Relaxed surfaces of HgTe4Hf10Be4Si8Ta2 (C2/m)

Miller indices refer to the conventional cell with roughly a = 7.3 Å, b = 7.3 Å, c = 20.4 Å, beta = 95.2°. A slab's termination, or an adsorbate's site, needn't be the most stable one. Unless it was free, the lattice is the bulk crystal's, which may come from another functional.

A (001) slab (4 Be, 10 Hf, 1 Hg, 8 Si, 2 Ta and 4 Te atoms), relaxed in r2SCAN+rVV10 with the first 16 atoms held:
29
Lattice="5.1862 0 0 -0.0056 5.1862 0 0 0 32.9069" pbc="T T F"
Hf 4.532 1.947 13.797
Hf 1.942 4.534 13.797
Si 4.537 4.542 14.442
Si 1.939 1.941 14.482
Si 0.644 0.645 16.011
Si 3.242 3.246 15.971
Hf 3.239 0.652 16.656
Hf 0.649 3.239 16.656
Hf 3.242 3.246 18.65
Ta 0.648 0.648 18.68
Si 3.24 0.653 19.36
Si 0.649 3.241 19.36
Be 4.547 1.938 20.561
Be 1.933 4.549 20.561
Hf 1.954 1.956 21.408
Hf 4.526 4.531 21.381
Te 3.237 0.649 7.507
Te 0.646 3.237 7.507
Hf 0.655 0.656 9.069
Hf 3.228 3.231 9.069
Be 3.248 0.638 9.891
Be 0.635 3.249 9.891
Si 4.535 1.944 11.096
Si 1.939 4.537 11.096
Hf 1.941 1.943 11.803
Ta 4.532 4.537 11.772
Te 4.537 1.95 22.952
Te 1.945 4.539 22.952
Hg 4.535 4.54 25.656

A (110) slab (12 Be, 30 Hf, 3 Hg, 24 Si, 6 Ta and 12 Te atoms), relaxed in r2SCAN+rVV10:
87
Lattice="5.1862 0 0 -1.2976 20.4019 0 0 0 30.2273" pbc="T T F"
Te -0.56 13.306 7.065
Be -0.747 15.549 7.654
Si 3.175 0.782 7.848
Hf 2.073 14.517 7.853
Si 0.632 4.102 8.108
Hf 0.646 1.45 8.198
Hf 3.272 3.372 8.283
Si 0.685 16.427 8.986
Si 3.25 19.543 8.953
Ta 3.26 16.935 9.319
Hf 0.646 19.053 9.263
Be 1.95 5.244 9.442
Te 1.983 7.586 9.517
Hg 4.528 10.214 9.587
Hf 4.548 5.987 9.66
Te 1.957 12.654 10.045
Hf -0.652 14.262 10.172
Be 1.908 15.048 10.349
Si 0.57 0.648 10.658
Hf 3.19 1.315 10.653
Ta 0.598 3.326 10.781
Si 3.185 4.019 10.83
Si 3.227 16.109 11.731
Hf 0.634 16.835 11.713
Hf 3.219 18.827 11.79
Si 0.624 19.506 11.853
Be 4.509 5.16 12.147
Hf 1.929 6.053 12.137
Te 4.533 7.553 12.238
Te -0.641 12.45 12.706
Hf 1.936 13.982 12.825
Be -0.648 14.825 12.899
Si 3.234 0.521 13.222
Hf 0.637 1.213 13.265
Hf 3.23 3.191 13.375
Si 0.638 3.921 13.383
Si 0.647 15.954 14.253
Ta 3.236 16.644 14.302
Hf 0.641 18.667 14.389
Si 3.239 19.324 14.421
Be 1.924 5.055 14.744
Hf 4.521 5.887 14.771
Te 1.942 7.442 14.857
Hg 4.532 9.871 15.114
Te 1.936 12.3 15.371
Hf -0.644 13.854 15.456
Be 1.953 14.686 15.483
Si 0.639 0.418 15.807
Hf 3.236 1.075 15.838
Ta 0.641 3.097 15.925
Si 3.231 3.788 15.975
Si 3.24 15.82 16.844
Hf 0.648 16.55 16.852
Hf 3.24 18.528 16.963
Si 0.644 19.221 17.006
Be 4.525 4.916 17.329
Hf 1.942 5.759 17.402
Te 4.518 7.291 17.521
Te -0.656 12.188 17.99
Hf 1.949 13.689 18.09
Be -0.631 14.582 18.08
Si 3.254 0.235 18.374
Hf 0.659 0.915 18.437
Hf 3.244 2.906 18.515
Si 0.651 3.633 18.496
Si 0.693 15.722 19.397
Ta 3.28 16.415 19.447
Hf 0.687 18.426 19.575
Si 3.307 19.094 19.569
Be 1.97 4.693 19.878
Hf 4.53 5.48 20.055
Te 1.921 7.087 20.182
Hg 4.536 9.528 20.641
Hf -0.671 13.754 20.568
Te 1.895 12.155 20.711
Be 1.928 14.497 20.785
Ta 0.618 2.807 20.908
Hf 3.232 0.688 20.964
Si 3.193 3.315 21.242
Si 0.628 0.198 21.274
Hf 0.605 16.37 21.944
Hf 3.232 18.292 22.029
Si 3.246 15.64 22.119
Hf 1.805 5.225 22.374
Si 0.703 18.959 22.379
Be 4.625 4.192 22.573
Te 4.438 6.436 23.162

A (001) slab (8 Be, 20 Hf, 2 Hg, 16 Si, 4 Ta and 8 Te atoms), relaxed in r2SCAN+rVV10:
58
Lattice="5.1862 0 0 0.0111 10.3724 0 0 0 35.3605" pbc="T T F"
Hg 0.656 9.725 7.273
Te 0.65 1.947 9.959
Te 3.241 4.537 9.958
Te 0.655 7.137 9.958
Te 3.247 9.725 9.96
Hf 3.232 1.951 11.515
Hf 0.659 4.531 11.523
Hf 3.238 7.145 11.515
Hf 0.665 9.717 11.528
Be 0.64 1.939 12.345
Be 3.252 4.547 12.342
Be 0.645 7.124 12.345
Be 3.258 9.734 12.348
Si 4.538 3.242 13.549
Si 1.95 5.837 13.548
Si 1.944 0.651 13.551
Si 4.544 8.428 13.551
Ta 4.537 0.648 14.228
Ta 4.543 5.835 14.226
Hf 1.945 3.244 14.258
Hf 1.951 8.43 14.258
Hf 1.947 0.652 16.252
Hf 4.537 3.239 16.252
Hf 1.953 5.839 16.25
Hf 4.543 8.426 16.253
Si 4.542 0.644 16.897
Si 1.944 3.246 16.936
Si 4.548 5.831 16.895
Si 1.95 8.432 16.937
Si 3.248 1.94 18.424
Si 3.253 7.126 18.423
Si 0.65 4.542 18.464
Si 0.655 9.728 18.466
Hf 0.654 1.947 19.108
Hf 3.244 4.534 19.108
Hf 0.66 7.133 19.107
Hf 3.249 9.72 19.11
Hf 3.247 1.942 21.103
Ta 0.655 4.538 21.132
Hf 3.252 7.128 21.102
Ta 0.66 9.724 21.134
Si 0.654 1.944 21.811
Si 3.248 4.535 21.81
Si 0.659 7.131 21.809
Si 3.253 9.722 21.812
Be 1.94 0.639 23.018
Be 4.552 3.247 23.016
Be 1.945 5.824 23.012
Be 4.558 8.435 23.016
Hf 4.533 0.655 23.838
Hf 1.96 3.235 23.845
Hf 4.538 5.841 23.832
Hf 1.965 8.414 23.845
Te 1.95 0.649 25.402
Te 4.542 3.239 25.402
Te 1.956 5.834 25.4
Te 4.548 8.422 25.402
Hg 4.547 5.834 28.087

A (111) slab (12 Be, 30 Hf, 3 Hg, 24 Si, 6 Ta and 12 Te atoms), relaxed in r2SCAN+rVV10:
87
Lattice="5.1862 0 0 -1.292 21.3683 0 0 0 28.626" pbc="T T F"
Te -0.583 16.422 7.434
Si 3.266 20.187 7.396
Si 0.586 3.843 7.646
Be 1.854 8.118 7.793
Hf 0.729 20.764 7.804
Te 2.048 10.416 7.97
Hf 3.231 4.32 8.082
Hf 1.998 17.845 8.161
Be -0.602 18.628 8.213
Si 1.94 1.96 8.279
Hf -0.511 9.03 8.343
Hf 4.543 1.33 8.397
Si 3.288 6.84 8.738
Ta 0.67 6.223 8.831
Hg -0.597 13.037 9.023
Te 1.966 15.46 9.992
Si 0.638 19.269 9.954
Ta 3.235 19.904 10.162
Si 3.207 2.881 10.252
Hf -0.64 16.928 10.443
Hf 0.632 3.553 10.453
Be 4.507 7.62 10.486
Hf 1.936 8.413 10.618
Hf 1.951 0.474 10.771
Be 1.941 17.718 10.783
Si 4.541 1.057 11.008
Hf 3.236 5.439 11.111
Te 4.539 9.964 11.07
Si 0.638 6.112 11.381
Si 3.254 18.43 12.382
Te -0.628 14.606 12.458
Hf 0.662 19.118 12.626
Si 0.645 2.15 12.714
Hf 3.245 2.769 12.943
Be 1.946 6.876 12.939
Hf 1.955 16.066 12.946
Hf 4.528 7.677 13.178
Be -0.641 16.87 13.221
Hf 3.243 21.002 13.252
Si 1.945 0.294 13.451
Ta 0.636 4.68 13.58
Te 1.949 9.149 13.639
Si 3.235 5.337 13.798
Hg -0.643 11.471 14.313
Si 0.665 17.605 14.828
Te 1.951 13.793 14.987
Ta 3.264 18.263 15.046
Si 3.247 1.28 15.175
Hf 0.656 1.94 15.374
Be 4.541 6.073 15.405
Hf -0.629 15.265 15.448
Hf 1.945 6.876 15.68
Be 1.954 16.066 15.687
Hf 0.655 20.173 15.683
Si 3.255 20.792 15.912
Hf 3.238 3.824 16
Si 0.646 4.513 16.243
Te 4.528 8.337 16.168
Si 3.261 16.831 17.245
Hf 0.664 17.503 17.515
Si 0.65 0.517 17.618
Te -0.639 12.979 17.556
Be 1.958 5.224 17.843
Hf 3.241 1.1 17.855
Hf 1.963 14.529 18.008
Be -0.607 15.322 18.14
Hf 4.54 6.015 18.183
Hf 3.268 19.389 18.173
Si 0.693 20.061 18.374
Ta 0.665 3.038 18.464
Te 1.934 7.483 18.634
Si 3.262 3.674 18.672
Hg 4.497 9.906 19.603
Ta 3.229 16.719 19.795
Si 0.612 16.102 19.888
Hf 0.649 0.244 20.228
Hf -0.776 13.912 20.283
Si 1.959 20.982 20.347
Be 4.502 4.314 20.413
Hf 1.902 5.097 20.465
Hf 0.669 18.622 20.544
Te 1.852 12.526 20.656
Hf 3.171 2.178 20.822
Be 2.046 14.824 20.833
Si 3.313 19.099 20.98
Si 0.634 2.756 21.23
Te 4.483 6.52 21.192

A (11-1) slab (12 Be, 30 Hf, 3 Hg, 24 Si, 6 Ta and 12 Te atoms), relaxed in r2SCAN+rVV10:
87
Lattice="5.1862 0 0 -1.3032 20.7282 0 0 0 34.4508" pbc="T T F"
Te 2.032 6.622 6.941
Be 1.85 4.531 7.911
Hf 4.667 5.572 7.935
Si 3.275 3.883 9.367
Ta 0.659 3.401 9.758
Te 4.529 7.757 9.818
Si 0.577 0.748 9.927
Hf 3.222 1.378 10.066
Hf 1.927 6.188 10.202
Be 4.497 5.44 10.488
Si 0.627 20.167 11.422
Hg -0.659 10.992 11.796
Hf 3.229 19.682 11.839
Si 0.629 4.588 12.019
Hf 3.226 3.871 12.123
Si 3.244 17.006 12.232
Hf 0.706 17.71 12.296
Te 1.938 8.356 12.442
Hf 0.622 1.909 12.5
Si 3.196 1.227 12.664
Hf 4.519 6.845 12.784
Be 1.935 6.038 12.979
Be -0.626 16.07 13.725
Te -0.608 13.766 14.144
Hf 1.974 15.365 14.071
Si 4.53 0.03 14.234
Hf 0.637 20.136 14.32
Si 3.224 5.135 14.495
Ta 0.625 4.456 14.638
Ta 3.211 18.153 14.766
Si 0.614 17.499 14.905
Hf 3.234 2.484 15.046
Te 4.519 8.917 15.025
Si 0.634 1.833 15.158
Hf 1.935 7.41 15.354
Be 4.531 6.578 15.514
Be 1.918 16.581 16.4
Hf -0.665 15.725 16.508
Si 1.934 0.599 16.728
Te 1.94 14.23 16.848
Hf 3.221 20.657 16.887
Si 0.636 5.65 17.024
Hf 3.228 4.933 17.159
Hg -0.66 11.823 17.225
Hf 0.639 18.713 17.291
Si 3.231 17.996 17.427
Hf 0.645 2.989 17.563
Te 1.927 9.416 17.603
Si 3.236 2.319 17.723
Hf 4.531 7.921 17.943
Be 1.948 7.065 18.051
Be -0.665 17.068 18.937
Hf 1.932 16.236 19.097
Si 4.536 1.085 19.292
Hf 1.936 0.434 19.405
Te -0.652 14.729 19.426
Si 3.252 6.147 19.546
Ta 0.655 5.493 19.685
Ta 3.241 19.19 19.813
Si 0.642 18.511 19.955
Hf 3.23 3.51 20.131
Si 0.639 2.888 20.217
Te 4.475 9.88 20.307
Hf 1.892 8.281 20.38
Be 4.492 7.576 20.726
Be 1.931 17.608 21.472
Hf -0.653 16.801 21.667
Si 1.973 1.691 21.787
Hf 4.548 1.009 21.951
Te 1.928 15.29 22.009
Hf 3.16 5.936 22.155
Si 0.623 6.64 22.218
Hf 0.64 19.775 22.328
Si 3.237 19.058 22.432
Hf 0.638 3.964 22.611
Hg -0.661 12.654 22.655
Si 3.239 3.479 23.029
Be -0.631 18.206 23.963
Hf 1.94 17.458 24.249
Hf 1.947 1.54 24.385
Si 4.592 2.169 24.524
Te -0.662 15.889 24.633
Ta 3.208 20.245 24.693
Si 0.592 19.763 25.083
Hf -0.801 18.074 26.516
Be 2.016 19.115 26.54
Te 1.835 17.024 27.509

A (11-2) slab (12 Be, 30 Hf, 3 Hg, 24 Si, 6 Ta and 12 Te atoms), relaxed in r2SCAN+rVV10 with the first 33 atoms held:
87
Lattice="5.1862 0 0 -1.3087 22.2907 0 0 0 29.574" pbc="T T F"
Te 1.94 11.017 12.237
Si 0.632 20.361 12.322
Si 0.644 7.205 12.513
Te -0.666 16.55 12.6
Hf 3.237 6.559 12.807
Hf 4.52 9.576 12.869
Be 1.927 8.835 13.22
Si 1.933 2.221 13.311
Hf 4.527 1.598 13.596
Hf 0.643 4.735 13.613
Si 3.237 4.112 13.897
Be 1.934 19.789 13.989
Hf -0.659 19.048 14.339
Hf 0.624 22.065 14.402
Te -0.66 12.073 14.609
Si 3.217 21.418 14.695
Si 3.229 8.263 14.887
Te 1.921 17.607 14.971
Ta 0.636 7.64 15.159
Hf 1.943 10.664 15.244
Be 4.536 9.883 15.571
Si 4.531 3.243 15.703
Hf 1.936 2.651 15.959
Hf 3.228 5.793 15.986
Hg -0.665 15.367 15.973
Si 0.633 5.201 16.242
Be -0.681 20.852 16.374
Hf 1.912 20.071 16.702
Ta 4.528 0.804 16.787
Te 1.934 13.128 16.974
Si 1.935 0.181 17.059
Si 0.638 9.316 17.25
Te -0.671 18.662 17.337
Te 1.993 8.734 7.403
Si 0.661 4.975 7.715
Hf 3.308 4.441 8.175
Hf 4.574 7.371 8.246
Si 1.864 0.035 8.412
Be 1.972 6.613 8.377
Si 3.233 1.936 8.907
Hf 3.213 21.847 8.948
Hf 0.649 2.571 8.956
Be 1.835 17.867 9.089
Te 2.029 15.628 9.621
Hf 0.648 19.99 9.737
Hf -0.543 17.063 9.763
Si 3.26 19.346 9.805
Te 4.543 9.927 9.852
Si 3.211 6.14 10.17
Ta 0.62 5.523 10.44
Hf 1.935 8.53 10.44
Be 4.521 7.759 10.844
Si 4.498 1.176 10.966
Hg -0.604 13.32 11.068
Hf 1.922 0.551 11.201
Hf 3.234 3.654 11.234
Si 0.635 3.099 11.519
Be -0.719 18.786 11.642
Hf 1.916 17.991 11.892
Ta 3.219 21.005 12.047
Hf 3.233 8.658 17.542
Hf -0.651 11.672 17.697
Be 1.98 10.892 17.925
Si 1.933 4.342 18.044
Hf 4.528 3.738 18.365
Hf 0.659 6.851 18.36
Si 3.276 6.203 18.645
Be 1.935 21.9 18.726
Hf 1.945 1.898 19.137
Hf -0.646 21.158 19.157
Si 4.555 1.214 19.377
Ta 0.625 9.698 19.744
Te 1.921 19.74 19.738
Si 3.196 10.32 19.776
Hf 1.817 12.559 19.824
Te -0.738 13.993 19.901
Be -0.555 11.746 20.494
Hf 1.929 4.832 20.65
Si 4.515 5.457 20.737
Hf 3.228 7.854 20.657
Hg -0.682 17.458 21.024
Si 0.681 7.415 21.133
Ta 4.443 2.937 21.21
Hf 3.208 0.029 21.346
Be 0.584 0.825 21.251
Si 1.942 2.458 21.859
Te -0.702 20.975 22.19
